Relaxed structures from a DFT study of a free-standing (110) film of 4 cation layers cut from rutile (P42/mnm) TiO2; 2×1 cell, with 1 NH3 taken up on each face per 38 Å² cell

They can include metastable forms, forms that only their symmetry keeps from distorting, and reference structures, such as a clean host or a free molecule. Many lattices were held, and may come from another functional. Learned potentials proposed many of the starting structures, and made any amorphous part.

A film (6 H, 2 N, 32 O and 16 Ti atoms), relaxed in r2SCAN+rVV10:
56
Lattice="5.9013 0 0 0 6.4826 0 0 0 28.9" pbc="T T F"
H 2.13 0.274 6.988
H 3.767 0.274 6.987
H 2.949 5.33 7.207
N 2.949 6.33 7.407
O 2.95 3.294 8.224
O 5.901 3.263 8.228
Ti 1.467 3.258 9.319
Ti 4.432 3.258 9.32
O 4.446 1.25 9.424
O 1.454 1.25 9.424
O 1.441 5.26 9.465
O 4.459 5.26 9.466
Ti 2.95 0.021 9.67
Ti 5.9 0.015 9.814
O 0 3.24 10.784
O 2.95 3.242 10.771
O 2.951 0.02 11.535
O 0 0.029 11.581
Ti 0 3.251 12.616
Ti 2.951 3.252 12.591
O 1.478 1.981 12.8
O 4.424 1.981 12.801
O 1.476 4.531 12.785
O 4.425 4.531 12.785
Ti 1.491 0.01 12.962
Ti 4.411 0.01 12.962
O 0.001 0.008 14.107
O 2.951 0.008 14.117
O 0.001 3.264 14.793
O 2.951 3.265 14.783
Ti 1.492 3.253 15.939
Ti 4.412 3.254 15.937
O 1.479 1.291 16.096
O 4.424 1.292 16.096
O 1.477 5.225 16.118
O 4.426 5.225 16.117
Ti 0 0.016 16.284
Ti 2.951 0.015 16.309
O 0 3.244 17.319
O 2.951 3.254 17.365
O 0 0.043 18.115
O 2.951 0.041 18.129
Ti 0 3.27 19.087
Ti 2.951 3.266 19.23
O 1.442 4.508 19.431
O 4.459 4.508 19.431
O 1.454 2.036 19.48
O 4.447 2.035 19.48
Ti 1.468 0.03 19.579
Ti 4.433 0.03 19.579
O 0 0.02 20.671
O 2.951 6.473 20.675
N 2.951 3.444 21.493
H 2.952 4.445 21.689
H 2.132 3.02 21.913
H 3.769 3.018 21.913
